Relaxed structures: P4/nmm Ta2Se(001) on Pm-3m ScPd3(110)

6 cells of Ta2Se(001) on 3 of ScPd3(110), with [100] along [1-11]; the film is strained by +2.0% and −3.8% in the plane and +1.3% along its normal. The learned potential PET-MAD placed the film on the substrate, for up to three pairs of terminations. DFT then relaxed up to 6 Å on each side of the interface, with the rest of the substrate held and the rest of the film rigid, and the same atoms of each slab alone.

The interface (45 Pd, 15 Sc, 24 Se and 48 Ta atoms), relaxed in r2SCAN+rVV10:
132
Lattice="3.9657 5.6084 0 -7.9315 5.6084 0 0 0 46.08" pbc="T T F"
Pd 0.001 0.001 7.139
Pd -3.965 5.609 7.139
Pd 0.001 5.609 7.139
Sc -3.962 2.81 7.22
Sc 0.003 2.81 7.22
Sc -3.962 8.418 7.22
Pd -1.981 1.414 8.374
Pd -1.983 4.198 8.374
Pd 1.983 4.198 8.374
Pd -5.947 7.023 8.374
Pd -1.981 7.023 8.374
Pd -1.983 9.807 8.374
Sc 0 0.002 9.847
Pd -3.965 2.808 9.833
Pd 0 2.808 9.833
Sc -3.966 5.61 9.847
Sc 0 5.61 9.847
Pd -3.966 8.417 9.833
Pd -5.949 4.21 11.231
Pd -1.983 4.21 11.231
Pd 1.983 4.21 11.231
Pd -5.949 7.008 11.23
Pd -1.983 7.008 11.23
Pd 1.982 7.008 11.23
Pd 0 0 12.623
Sc -3.966 2.804 12.623
Sc 0 2.804 12.623
Pd -3.966 5.608 12.623
Pd 0 5.608 12.623
Sc -3.966 8.413 12.623
Pd -1.983 1.402 14.025
Pd -5.949 4.206 14.025
Pd -1.983 4.206 14.025
Pd 1.983 4.206 14.025
Pd -5.949 7.01 14.025
Pd -1.983 7.01 14.025
Pd -0.004 2.808 15.409
Sc -3.954 5.608 15.415
Sc -0.01 5.607 15.426
Sc 3.961 5.602 15.403
Pd -3.955 8.416 15.422
Pd -0.01 8.414 15.422
Pd -5.942 4.208 16.833
Pd -1.995 4.203 16.827
Pd 1.969 4.206 16.84
Pd -5.94 7.007 16.766
Pd 1.972 7.011 16.785
Pd -1.985 7.01 16.863
Sc 0.002 2.84 18.136
Pd -3.969 11.204 18.143
Pd -3.956 5.601 18.2
Pd -0.018 5.608 18.227
Sc -3.966 8.423 18.161
Sc -0.033 8.406 18.178
Pd -5.963 7.024 19.41
Pd -1.941 1.393 19.45
Pd -2.02 4.185 19.58
Pd 1.996 4.218 19.628
Pd -5.991 4.256 19.599
Pd -2.02 6.995 19.677
Se -0.643 3.776 21.635
Se -3.344 5.642 21.645
Se -1.282 8.485 21.617
Se -3.997 10.33 21.602
Se 1.284 6.575 21.716
Se -5.946 7.554 21.724
Ta -0.352 1.45 22.891
Ta -2.971 3.323 22.874
Ta 1.642 4.255 22.882
Ta -5.643 5.188 22.881
Ta -1.018 6.119 22.861
Ta -3.622 8.009 22.872
Ta -0.67 3.794 24.538
Ta -3.318 5.659 24.53
Ta -1.329 8.461 24.529
Ta -3.974 10.33 24.528
Ta 1.309 6.598 24.551
Ta -5.955 7.524 24.555
Ta -0.341 1.452 26.078
Ta -2.984 3.322 26.078
Ta 1.642 4.256 26.078
Ta -5.628 5.191 26.078
Ta -1.001 6.126 26.078
Ta -3.645 7.995 26.078
Ta -0.671 3.79 27.72
Ta -3.315 5.659 27.72
Ta 1.312 6.594 27.72
Ta -5.959 7.529 27.72
Ta -1.332 8.463 27.72
Ta -3.976 10.333 27.72
Se -0.34 1.45 28.955
Se -2.984 3.32 28.955
Se 1.643 4.255 28.955
Se -5.628 5.189 28.955
Se -1.001 6.124 28.955
Se -3.645 7.993 28.955
Se -0.671 3.789 31.774
Se -3.315 5.658 31.774
Se 1.312 6.593 31.774
Se -5.959 7.528 31.774
Se -1.332 8.462 31.774
Se -3.976 10.332 31.774
Ta -0.34 1.453 33.008
Ta -2.983 3.322 33.008
Ta 1.643 4.257 33.008
Ta -5.627 5.192 33.008
Ta -1.001 6.127 33.008
Ta -3.644 7.996 33.008
Ta -0.67 3.79 34.65
Ta -3.314 5.659 34.65
Ta 1.313 6.594 34.65
Ta -5.958 7.529 34.65
Ta -1.331 8.463 34.65
Ta -3.975 10.333 34.65
Ta -0.339 1.453 36.182
Ta -2.983 3.323 36.182
Ta 1.644 4.258 36.182
Ta -5.627 5.192 36.182
Ta -1 6.127 36.182
Ta -3.644 7.997 36.182
Ta -0.674 3.788 37.8
Ta -3.318 5.658 37.8
Ta 1.309 6.593 37.8
Ta -5.961 7.527 37.8
Ta -1.335 8.462 37.8
Ta -3.979 10.332 37.8
Se -0.343 1.454 39.026
Se -2.986 3.324 39.026
Se 1.64 4.259 39.026
Se -5.63 5.193 39.026
Se -1.004 6.128 39.026
Se -3.647 7.998 39.026

The strained slab of P4/nmm Ta2Se(001) alone (24 Se and 48 Ta atoms), relaxed in r2SCAN+rVV10:
72
Lattice="3.9657 5.6084 0 -7.9315 5.6084 0 0 0 30.72" pbc="T T F"
Se -0.682 3.791 6.65
Se -3.326 5.66 6.65
Se -5.97 7.53 6.649
Se -3.987 10.334 6.65
Se 1.301 6.595 6.651
Se -1.343 8.464 6.65
Ta -0.351 1.454 7.898
Ta -2.995 3.324 7.898
Ta 1.631 4.257 7.898
Ta -5.639 5.193 7.898
Ta -1.013 6.127 7.898
Ta -3.657 7.997 7.898
Ta -0.682 3.79 9.522
Ta -3.325 5.659 9.522
Ta 1.301 6.594 9.522
Ta -5.969 7.529 9.522
Ta -1.342 8.464 9.522
Ta -3.987 10.333 9.522
Ta -0.351 1.453 11.077
Ta -2.995 3.322 11.077
Ta 1.632 4.257 11.077
Ta -5.639 5.192 11.077
Ta -1.012 6.126 11.077
Ta -3.656 7.996 11.077
Ta -0.682 3.79 12.72
Ta -3.325 5.66 12.72
Ta 1.301 6.594 12.72
Ta -5.969 7.529 12.72
Ta -1.343 8.464 12.72
Ta -3.986 10.333 12.72
Se -0.351 1.451 13.954
Se -2.994 3.32 13.954
Se 1.632 4.255 13.954
Se -5.638 5.19 13.954
Se -1.012 6.124 13.954
Se -3.655 7.994 13.954
Se -0.681 3.789 16.773
Se -3.325 5.659 16.773
Se 1.301 6.593 16.773
Se -5.969 7.528 16.773
Se -1.343 8.463 16.773
Se -3.986 10.332 16.773
Ta -0.35 1.453 18.007
Ta -2.994 3.323 18.007
Ta 1.633 4.258 18.007
Ta -5.638 5.192 18.007
Ta -1.011 6.127 18.007
Ta -3.655 7.996 18.007
Ta -0.681 3.79 19.649
Ta -3.325 5.66 19.649
Ta 1.302 6.594 19.649
Ta -5.968 7.529 19.649
Ta -1.342 8.464 19.649
Ta -3.986 10.333 19.649
Ta -0.35 1.454 21.181
Ta -2.994 3.323 21.181
Ta 1.633 4.258 21.181
Ta -5.637 5.193 21.181
Ta -1.011 6.127 21.181
Ta -3.655 7.997 21.181
Ta -0.684 3.789 22.799
Ta -3.328 5.658 22.799
Ta 1.299 6.593 22.799
Ta -5.972 7.528 22.799
Ta -1.345 8.463 22.799
Ta -3.989 10.332 22.799
Se -0.353 1.455 24.025
Se -2.997 3.324 24.025
Se 1.63 4.259 24.025
Se -5.641 5.194 24.025
Se -1.014 6.128 24.025
Se -3.658 7.998 24.025

The interface (45 Pd, 15 Sc, 24 Se and 48 Ta atoms), relaxed in r2SCAN+rVV10:
132
Lattice="3.9657 5.6084 0 -7.9315 5.6084 0 0 0 46.08" pbc="T T F"
Pd -5.946 4.224 7.048
Pd -1.98 4.224 7.048
Pd 1.986 4.224 7.048
Pd -5.947 6.996 7.05
Pd -1.982 6.996 7.05
Pd 1.984 6.996 7.05
Sc 0.004 0.005 8.325
Sc -3.962 5.613 8.325
Sc 0.004 5.613 8.325
Pd -3.962 2.809 8.382
Pd 0.004 2.809 8.382
Pd -3.962 8.417 8.382
Pd -1.981 1.402 9.771
Pd -5.947 4.211 9.772
Pd -1.981 4.211 9.772
Pd 1.984 4.211 9.772
Pd -5.947 7.01 9.771
Pd -1.981 7.01 9.771
Sc -3.963 2.806 11.125
Sc 0.003 2.806 11.125
Sc -3.963 8.415 11.125
Pd 0.001 0.003 11.153
Pd -3.965 5.612 11.153
Pd 0.001 5.612 11.153
Pd -1.983 1.402 12.526
Pd -5.949 4.206 12.526
Pd -1.983 4.206 12.526
Pd 1.983 4.206 12.526
Pd -5.949 7.01 12.526
Pd -1.983 7.01 12.526
Sc 0 0 13.928
Pd -3.966 2.804 13.928
Pd 0 2.804 13.928
Sc -3.966 5.608 13.928
Sc 0 5.608 13.928
Pd -3.966 8.413 13.928
Pd -1.975 1.396 15.335
Pd -5.953 4.216 15.325
Pd -1.976 4.218 15.34
Pd 1.972 4.211 15.339
Pd -5.959 6.999 15.343
Pd -1.985 7 15.325
Sc -3.956 2.808 16.622
Sc -3.986 8.409 16.634
Sc -0.002 2.803 16.704
Pd 0.013 5.611 16.745
Pd 3.947 5.604 16.744
Pd -3.971 5.608 16.756
Pd -5.948 4.227 18.126
Pd -1.998 6.992 18.124
Pd -1.97 1.408 18.184
Pd -1.966 4.195 18.187
Pd 1.954 4.193 18.2
Pd -5.973 7.024 18.199
Sc -3.966 5.605 19.442
Sc -0.045 5.63 19.394
Pd -3.911 8.425 19.404
Pd -0.051 8.402 19.375
Sc -3.948 11.2 19.389
Pd -0.026 2.794 19.672
Se -1.119 1.328 21.681
Se 0.965 4.182 21.694
Se -6.301 5.106 21.669
Se -1.773 6.011 21.656
Se -3.694 3.236 21.77
Se -4.4 7.877 21.758
Ta 1.227 1.811 22.945
Ta -1.383 3.698 22.945
Ta 3.241 4.626 22.981
Ta -4.04 5.561 22.973
Ta 0.571 6.492 22.982
Ta -2.065 8.359 22.962
Ta -1.066 1.354 24.597
Ta -3.712 3.221 24.619
Ta 0.91 4.154 24.599
Ta -6.362 5.092 24.598
Ta -1.726 6.025 24.598
Ta -4.377 7.897 24.617
Ta 1.244 1.819 26.148
Ta -1.4 3.689 26.148
Ta 3.226 4.623 26.148
Ta -4.044 5.558 26.148
Ta 0.583 6.493 26.148
Ta -2.061 8.362 26.148
Ta -1.07 1.352 27.79
Ta -3.714 3.222 27.79
Ta 0.913 4.157 27.79
Ta -6.358 5.091 27.79
Ta -1.731 6.026 27.79
Ta -4.375 7.896 27.79
Se 1.244 1.817 29.025
Se -1.4 3.687 29.025
Se 3.227 4.621 29.025
Se -4.044 5.556 29.025
Se 0.583 6.491 29.025
Se -2.061 8.36 29.025
Se -1.07 1.351 31.843
Se -3.714 3.221 31.843
Se 0.913 4.156 31.843
Se -6.358 5.09 31.843
Se -1.731 6.025 31.843
Se -4.375 7.895 31.843
Ta 1.244 1.82 33.078
Ta -1.399 3.689 33.078
Ta 3.227 4.624 33.078
Ta -4.043 5.559 33.078
Ta 0.583 6.493 33.078
Ta -2.061 8.363 33.078
Ta -1.069 1.352 34.719
Ta -3.713 3.222 34.719
Ta 0.914 4.157 34.719
Ta -6.357 5.091 34.719
Ta -1.73 6.026 34.719
Ta -4.374 7.895 34.719
Ta 1.245 1.82 36.252
Ta -1.399 3.69 36.252
Ta 3.228 4.625 36.252
Ta -4.043 5.559 36.252
Ta 0.584 6.494 36.252
Ta -2.06 8.363 36.252
Ta -1.073 1.351 37.87
Ta -3.717 3.221 37.87
Ta 0.91 4.155 37.87
Ta -6.36 5.09 37.87
Ta -1.734 6.025 37.87
Ta -4.378 7.894 37.87
Se 1.241 1.821 39.096
Se -1.402 3.691 39.096
Se 3.224 4.626 39.096
Se -4.046 5.56 39.096
Se 0.58 6.495 39.096
Se -2.063 8.364 39.096

The interface (45 Pd, 15 Sc, 24 Se and 48 Ta atoms), relaxed in r2SCAN+rVV10:
132
Lattice="3.9657 5.6084 0 -7.9315 5.6084 0 0 0 46.08" pbc="T T F"
Pd -1.981 4.182 6.731
Pd 1.984 4.182 6.731
Pd -1.981 9.791 6.731
Pd 0.002 2.769 8.034
Sc -3.961 5.601 7.973
Sc 0.005 5.601 7.973
Pd -3.964 8.377 8.034
Pd 0.002 8.377 8.034
Sc -3.961 11.209 7.973
Pd -5.948 6.992 9.302
Pd -1.982 6.992 9.302
Pd 1.984 6.992 9.302
Pd -1.981 4.202 9.385
Pd 1.985 4.202 9.385
Pd -1.981 9.81 9.385
Pd 0.001 0.025 10.741
Sc -3.963 2.805 10.747
Sc 0.002 2.805 10.747
Pd -3.965 5.634 10.741
Pd 0.001 5.634 10.741
Sc -3.964 8.414 10.747
Pd -1.983 1.402 12.135
Pd -5.949 4.206 12.135
Pd -1.983 4.206 12.135
Pd 1.983 4.206 12.135
Pd -5.949 7.01 12.135
Pd -1.983 7.01 12.135
Sc 0 0 13.537
Pd -3.966 2.804 13.537
Pd 0 2.804 13.537
Sc -3.966 5.608 13.537
Sc 0 5.608 13.537
Pd -3.966 8.413 13.537
Pd -1.976 1.398 14.929
Pd -5.942 4.212 14.932
Pd -1.985 4.211 14.927
Pd 1.988 4.209 14.934
Pd -5.947 7.009 14.939
Pd -1.98 7.01 14.938
Sc -3.958 2.804 16.294
Sc 0.005 2.797 16.294
Pd -7.919 5.602 16.348
Pd 0.005 5.607 16.33
Sc -3.959 8.406 16.294
Pd -3.96 5.626 16.351
Pd -5.926 4.203 17.728
Pd -1.973 4.204 17.714
Pd 1.99 4.191 17.727
Pd 1.988 6.978 17.742
Pd -5.968 7.005 17.798
Pd -1.952 7.007 17.786
Sc -3.959 5.648 19.025
Sc 0.039 5.631 19.026
Sc 0.001 0.014 19.058
Pd -3.895 2.769 19.076
Pd -0.069 2.751 19.079
Pd -3.939 8.365 19.055
Pd 2.01 3.94 20.373
Pd -1.943 4.298 20.405
Pd -1.93 9.602 20.379
Se -1.451 1.781 22.09
Se -4.058 3.613 22.119
Se 0.49 4.644 22.134
Se -6.757 5.568 22.097
Se -2.116 6.432 22.058
Se -4.69 8.278 22.138
Ta 0.865 2.26 23.332
Ta 2.857 5.058 23.32
Ta -2.428 8.782 23.347
Ta -1.774 4.117 23.377
Ta -4.408 5.968 23.351
Ta 0.205 6.922 23.37
Ta -1.437 1.774 24.99
Ta -4.089 3.649 25.002
Ta 0.55 4.58 24.995
Ta -6.735 5.519 24.982
Ta -2.107 6.457 24.991
Ta -4.745 8.326 24.991
Ta 0.872 2.246 26.539
Ta -1.772 4.116 26.539
Ta 2.855 5.051 26.539
Ta -4.415 5.985 26.539
Ta 0.211 6.92 26.539
Ta -2.433 8.789 26.539
Ta -1.441 1.78 28.181
Ta -4.085 3.649 28.181
Ta 0.542 4.584 28.181
Ta -6.729 5.519 28.181
Ta -2.102 6.453 28.181
Ta -4.746 8.323 28.181
Se 0.873 2.244 29.416
Se -1.771 4.114 29.416
Se 2.855 5.049 29.416
Se -4.415 5.983 29.416
Se 0.212 6.918 29.416
Se -2.432 8.788 29.416
Se -1.441 1.779 32.234
Se -4.085 3.648 32.234
Se 0.542 4.583 32.234
Se -6.729 5.518 32.234
Se -2.102 6.452 32.234
Se -4.746 8.322 32.234
Ta 0.873 2.247 33.468
Ta -1.771 4.116 33.468
Ta 2.856 5.051 33.468
Ta -4.415 5.986 33.468
Ta 0.212 6.921 33.468
Ta -2.432 8.79 33.468
Ta -1.44 1.78 35.11
Ta -4.084 3.649 35.11
Ta 0.542 4.584 35.11
Ta -6.728 5.519 35.11
Ta -2.101 6.453 35.11
Ta -4.745 8.323 35.11
Ta 0.873 2.248 36.643
Ta -1.77 4.117 36.643
Ta 2.856 5.052 36.643
Ta -4.414 5.986 36.643
Ta 0.213 6.921 36.643
Ta -2.431 8.791 36.643
Ta -1.444 1.778 38.261
Ta -4.088 3.648 38.261
Ta 0.539 4.583 38.261
Ta -6.732 5.517 38.261
Ta -2.105 6.452 38.261
Ta -4.749 8.322 38.261
Se 0.87 2.249 39.487
Se -1.774 4.118 39.487
Se 2.853 5.053 39.487
Se -4.418 5.987 39.487
Se 0.209 6.922 39.487
Se -2.435 8.792 39.487
